Relaxed structures from a DFT study of SiCl4 adsorbed on α-cristobalite SiO2(101) with 4.9 Cl per nm²

They can include metastable forms and reference structures, such as a clean host or a free molecule. Learned potentials proposed many of the starting structures, and made any amorphous part.

A slab (Cl12H8O56Si33), relaxed in r2SCAN+rVV10 with the first 40 atoms held:
109
Lattice="12.8567 0 0 -2.0524 12.6918 0 0 0 30" pbc="T T F"
H 7.08 2.814 5
H 3.353 5.987 5
H -0.375 9.16 5
H 8.755 12.333 5
H 1.73 0.184 5.474
H 10.859 3.357 5.474
H 7.132 6.53 5.474
H 3.405 9.703 5.474
O 5.86 1.102 6.332
O 2.133 4.275 6.332
O 11.262 7.448 6.332
O 7.535 10.621 6.332
Si 6.589 2.542 6.355
Si 2.862 5.715 6.355
Si -0.866 8.888 6.355
Si 8.264 12.061 6.355
Si 2.254 0.294 6.843
O 9.267 0.518 6.773
Si 11.383 3.467 6.843
O 5.539 3.691 6.773
Si 7.656 6.64 6.843
O 1.812 6.864 6.773
Si 3.929 9.813 6.843
O 10.941 10.037 6.773
O 0 2.816 6.898
O 9.129 5.989 6.898
O 5.402 9.162 6.898
O 1.675 12.335 6.898
Si 5.232 0.017 7.345
O 2.383 1.84 7.29
Si 1.505 3.19 7.345
O 11.512 5.013 7.29
Si 10.634 6.363 7.345
O 7.785 8.186 7.29
Si 6.907 9.536 7.345
O 4.058 11.358 7.29
O 7.806 2.577 7.414
O 4.078 5.75 7.414
O 0.351 8.923 7.414
O 9.48 12.096 7.414
Si 9.103 1.718 7.841
Si 5.376 4.892 7.844
Si 1.649 8.064 7.845
Si 10.778 11.238 7.841
O 10.407 2.674 7.866
O 6.68 5.847 7.865
O 2.952 9.021 7.865
O -0.775 12.193 7.865
O 5.264 0.639 8.836
O 1.54 3.813 8.838
O 10.661 7.003 8.828
O 6.94 10.175 8.832
O 8.901 1.107 9.318
O 5.181 4.297 9.329
O 1.462 7.455 9.327
O 10.575 10.631 9.32
Si 4.761 0.393 10.348
Si 1.033 3.561 10.349
Si 10.155 6.74 10.336
O 5.693 8.467 10.339
Si 6.43 9.906 10.339
O 0.294 2.127 10.388
O 9.428 5.298 10.363
O 1.967 11.652 10.405
O 11.036 0.609 10.797
Si 9.563 1.271 10.782
O 3.725 1.56 10.757
O 7.307 3.796 10.819
Si 5.833 4.458 10.8
O -0.007 4.723 10.766
O 3.581 6.964 10.846
Si 2.106 7.622 10.801
O 9.11 7.888 10.771
O -0.15 10.131 10.8
Si -1.623 10.793 10.786
O 5.39 11.058 10.783
O 9.713 2.831 11.172
O 5.984 6.014 11.207
O 2.252 9.18 11.194
O -1.47 12.35 11.187
Si 12.52 0.974 11.318
Si 8.804 4.152 11.307
Si 5.079 7.342 11.316
Si 1.332 10.495 11.327
O 6.01 0.458 11.367
O 2.272 3.62 11.383
O 11.405 6.809 11.351
O 7.669 9.958 11.372
O 8.61 0.515 11.836
Si 3.564 2.761 11.829
O 4.874 3.697 11.843
Si -0.179 5.938 11.82
O 1.141 6.863 11.845
Si 8.96 9.104 11.829
O 10.274 10.037 11.833
Si 5.238 12.283 11.831
Cl 12.456 1.577 13.246
Cl 8.791 4.771 13.23
Cl 5.095 8.041 13.213
Cl 1.259 11.081 13.26
Cl 3.312 2.017 13.687
Cl -0.502 5.24 13.682
Cl 8.712 8.414 13.706
Cl 4.962 11.618 13.713
Cl 2.832 5.585 14.44
Cl 5.911 4.586 15.116
Si 4.182 5.265 15.91
Cl 4.526 7.004 16.887
Cl 3.446 3.898 17.206

A slab (Cl12H8O56Si33), relaxed in r2SCAN+rVV10 with the first 40 atoms held:
109
Lattice="12.8567 0 0 -2.0524 12.6918 0 0 0 30" pbc="T T F"
H 7.08 2.814 5
H 3.353 5.987 5
H -0.375 9.16 5
H 8.755 12.333 5
H 1.73 0.184 5.474
H 10.859 3.357 5.474
H 7.132 6.53 5.474
H 3.405 9.703 5.474
O 5.86 1.102 6.332
O 2.133 4.275 6.332
O 11.262 7.448 6.332
O 7.535 10.621 6.332
Si 6.589 2.542 6.355
Si 2.862 5.715 6.355
Si -0.866 8.888 6.355
Si 8.264 12.061 6.355
Si 2.254 0.294 6.843
O 9.267 0.518 6.773
Si 11.383 3.467 6.843
O 5.539 3.691 6.773
Si 7.656 6.64 6.843
O 1.812 6.864 6.773
Si 3.929 9.813 6.843
O 10.941 10.037 6.773
O 0 2.816 6.898
O 9.129 5.989 6.898
O 5.402 9.162 6.898
O 1.675 12.335 6.898
Si 5.232 0.017 7.345
O 2.383 1.84 7.29
Si 1.505 3.19 7.345
O 11.512 5.013 7.29
Si 10.634 6.363 7.345
O 7.785 8.186 7.29
Si 6.907 9.536 7.345
O 4.058 11.358 7.29
O 7.806 2.577 7.414
O 4.078 5.75 7.414
O 0.351 8.923 7.414
O 9.48 12.096 7.414
Si 9.103 1.718 7.843
Si 5.377 4.891 7.845
Si 1.648 8.065 7.841
Si 10.778 11.237 7.843
O 10.408 2.673 7.866
O 6.68 5.848 7.865
O 2.953 9.019 7.866
O -0.775 12.193 7.865
O 5.262 0.641 8.838
O 1.532 3.814 8.837
O 10.669 7.001 8.832
O 6.951 10.168 8.831
O 8.899 1.119 9.326
O 5.19 4.293 9.331
O 1.44 7.457 9.318
O 10.576 10.63 9.322
Si 4.764 0.374 10.35
Si 1.038 3.548 10.35
O 9.451 5.271 10.337
Si 10.17 6.718 10.34
O 5.714 8.45 10.349
Si 6.443 9.891 10.335
O 0.313 2.107 10.391
O 1.977 11.63 10.379
O 11.035 0.61 10.795
Si 9.56 1.267 10.794
O 3.722 1.524 10.79
O 7.318 3.798 10.833
Si 5.839 4.447 10.805
O -0.007 4.696 10.787
O 3.581 6.953 10.778
Si 2.106 7.612 10.781
O 9.118 7.855 10.794
O -0.146 10.124 10.799
Si -1.622 10.78 10.79
O 5.396 11.042 10.757
O 9.706 2.818 11.216
O 5.972 6.001 11.224
O 2.256 9.167 11.19
O -1.478 12.334 11.204
Si 12.52 0.965 11.322
Si 8.816 4.156 11.314
Si 5.062 7.325 11.301
Si 1.34 10.485 11.315
O 6.012 0.427 11.374
O 2.292 3.618 11.363
O 11.414 6.776 11.369
O 7.684 9.947 11.364
O 8.61 0.49 11.837
Si 3.566 2.749 11.836
O 4.887 3.666 11.842
Si -0.157 5.92 11.835
O 1.16 6.848 11.833
Si 8.964 9.084 11.835
O 10.285 10.007 11.834
Si 5.244 12.25 11.822
Cl 12.444 1.578 13.247
Cl 8.828 4.859 13.209
Cl 4.973 8.005 13.203
Cl 1.281 11.099 13.241
Cl 3.266 2.073 13.712
Cl -0.409 5.246 13.717
Cl 8.683 8.428 13.719
Cl 4.986 11.52 13.682
Cl 6.913 2.144 14.624
Cl 5.428 5.087 14.988
Si 6.334 3.558 15.948
Cl 7.96 4.258 16.928
Cl 5.047 2.735 17.273

A slab (Cl12H8O56Si33), relaxed in r2SCAN+rVV10 with the first 40 atoms held:
109
Lattice="12.8567 0 0 -2.0524 12.6918 0 0 0 30" pbc="T T F"
H 7.08 2.814 5
H 3.353 5.987 5
H -0.375 9.16 5
H 8.755 12.333 5
H 1.73 0.184 5.474
H 10.859 3.357 5.474
H 7.132 6.53 5.474
H 3.405 9.703 5.474
O 5.86 1.102 6.332
O 2.133 4.275 6.332
O 11.262 7.448 6.332
O 7.535 10.621 6.332
Si 6.589 2.542 6.355
Si 2.862 5.715 6.355
Si -0.866 8.888 6.355
Si 8.264 12.061 6.355
Si 2.254 0.294 6.843
O 9.267 0.518 6.773
Si 11.383 3.467 6.843
O 5.539 3.691 6.773
Si 7.656 6.64 6.843
O 1.812 6.864 6.773
Si 3.929 9.813 6.843
O 10.941 10.037 6.773
O 0 2.816 6.898
O 9.129 5.989 6.898
O 5.402 9.162 6.898
O 1.675 12.335 6.898
Si 5.232 0.017 7.345
O 2.383 1.84 7.29
Si 1.505 3.19 7.345
O 11.512 5.013 7.29
Si 10.634 6.363 7.345
O 7.785 8.186 7.29
Si 6.907 9.536 7.345
O 4.058 11.358 7.29
O 7.806 2.577 7.414
O 4.078 5.75 7.414
O 0.351 8.923 7.414
O 9.48 12.096 7.414
Si 9.104 1.718 7.847
Si 5.376 4.891 7.841
Si 1.649 8.065 7.842
Si 10.778 11.238 7.841
O 10.408 2.673 7.865
O 6.679 5.847 7.866
O 2.953 9.02 7.865
O -0.775 12.192 7.865
O 5.261 0.644 8.836
O 1.541 3.82 8.835
O 10.664 7.005 8.831
O 6.951 10.158 8.834
O 8.909 1.126 9.336
O 5.176 4.28 9.319
O 1.448 7.461 9.323
O 10.574 10.632 9.321
Si 1.04 3.557 10.346
O 9.442 5.288 10.346
Si 10.165 6.732 10.341
Si 6.444 9.915 10.344
Si 4.768 0.394 10.351
O 0.308 2.119 10.371
O 5.698 8.486 10.404
O 1.987 11.647 10.405
O 5.411 11.088 10.734
O 11.037 0.625 10.822
Si 9.561 1.282 10.809
O 3.727 1.55 10.78
O 7.313 3.79 10.799
Si 5.84 4.451 10.782
O -0.003 4.708 10.781
O 3.584 6.962 10.795
Si 2.11 7.621 10.788
O 9.12 7.876 10.795
O -0.14 10.136 10.784
Si -1.616 10.792 10.783
O 9.704 2.836 11.225
O 5.992 6.011 11.168
O 2.257 9.177 11.196
O -1.471 12.348 11.189
Si 12.532 0.98 11.318
Si 8.799 4.166 11.308
Si 5.069 7.321 11.319
Si 1.34 10.494 11.322
O 6.021 0.469 11.366
O 2.284 3.62 11.375
O 11.414 6.789 11.363
O 7.691 9.976 11.367
Si 3.574 2.767 11.834
O 4.887 3.7 11.839
Si -0.159 5.93 11.829
O 1.158 6.857 11.837
Si 8.97 9.108 11.835
O 10.294 10.026 11.835
Si 5.24 12.277 11.818
O 8.611 0.511 11.859
Cl 12.505 1.611 13.238
Cl 8.742 4.863 13.203
Cl 5.005 7.885 13.259
Cl 1.245 11.091 13.252
Cl 4.919 11.492 13.644
Cl 3.325 2.079 13.713
Cl -0.431 5.252 13.708
Cl 8.692 8.459 13.722
Cl 7.423 2.079 15.102
Cl 7.891 12.624 15.351
Cl 10.418 3.124 16.026
Si 9.098 1.594 16.13
Cl 8.61 1.259 18.063

A slab (Cl12H8O56Si33), relaxed in r2SCAN+rVV10 with the first 40 atoms held:
109
Lattice="12.8567 0 0 -2.0524 12.6918 0 0 0 30" pbc="T T F"
H 7.08 2.814 5
H 3.353 5.987 5
H -0.375 9.16 5
H 8.755 12.333 5
H 1.73 0.184 5.474
H 10.859 3.357 5.474
H 7.132 6.53 5.474
H 3.405 9.703 5.474
O 5.86 1.102 6.332
O 2.133 4.275 6.332
O 11.262 7.448 6.332
O 7.535 10.621 6.332
Si 6.589 2.542 6.355
Si 2.862 5.715 6.355
Si -0.866 8.888 6.355
Si 8.264 12.061 6.355
Si 2.254 0.294 6.843
O 9.267 0.518 6.773
Si 11.383 3.467 6.843
O 5.539 3.691 6.773
Si 7.656 6.64 6.843
O 1.812 6.864 6.773
Si 3.929 9.813 6.843
O 10.941 10.037 6.773
O 0 2.816 6.898
O 9.129 5.989 6.898
O 5.402 9.162 6.898
O 1.675 12.335 6.898
Si 5.232 0.017 7.345
O 2.383 1.84 7.29
Si 1.505 3.19 7.345
O 11.512 5.013 7.29
Si 10.634 6.363 7.345
O 7.785 8.186 7.29
Si 6.907 9.536 7.345
O 4.058 11.358 7.29
O 7.806 2.577 7.414
O 4.078 5.75 7.414
O 0.351 8.923 7.414
O 9.48 12.096 7.414
Si 9.104 1.717 7.844
Si 5.376 4.892 7.842
Si 1.649 8.065 7.843
Si 10.778 11.238 7.843
O 10.407 2.674 7.866
O 6.68 5.847 7.865
O 2.953 9.02 7.865
O -0.774 12.192 7.865
O 5.255 0.647 8.832
O 1.54 3.832 8.831
O 10.674 6.984 8.835
O 6.942 10.162 8.837
O 8.912 1.11 9.326
O 5.175 4.289 9.322
O 1.452 7.462 9.324
O 10.575 10.641 9.327
Si 4.763 0.402 10.348
O 0.299 2.13 10.347
Si 1.033 3.569 10.339
Si 10.168 6.746 10.346
O 9.421 5.317 10.411
O 5.7 8.486 10.398
Si 6.441 9.918 10.352
O 1.984 11.655 10.413
O 9.137 7.923 10.739
O 11.041 0.622 10.824
Si 9.567 1.281 10.795
O 3.722 1.558 10.773
O 7.307 3.792 10.801
Si 5.836 4.457 10.787
O -0.01 4.721 10.779
O 3.585 6.968 10.808
Si 2.111 7.626 10.791
O -0.145 10.145 10.795
Si -1.618 10.807 10.792
O 5.406 11.083 10.771
O 9.714 2.841 11.18
O 5.991 6.015 11.184
O 2.255 9.183 11.194
O -1.464 12.364 11.191
Si 12.536 0.996 11.308
Si 8.791 4.152 11.327
Si 5.072 7.329 11.325
Si 1.338 10.5 11.329
O 6.024 0.486 11.351
O 2.273 3.625 11.371
O 11.415 6.81 11.369
O 7.685 9.977 11.382
Si 3.564 2.772 11.831
O 4.875 3.707 11.839
Si -0.163 5.941 11.831
O 1.158 6.863 11.84
Si 8.976 9.114 11.821
O 10.285 10.053 11.848
Si 5.238 12.299 11.826
O 8.614 0.526 11.852
Cl 12.521 1.664 13.215
Cl 8.72 4.721 13.265
Cl 5.018 7.927 13.256
Cl 1.249 11.087 13.261
Cl 3.31 2.078 13.705
Cl -0.441 5.266 13.709
Cl 8.726 8.338 13.665
Cl 4.905 11.604 13.687
Cl 8.403 11.879 14.632
Cl 6.587 9.717 16.376
Si 8.156 10.993 16.434
Cl 9.834 9.978 16.923
Cl 7.8 12.419 17.822
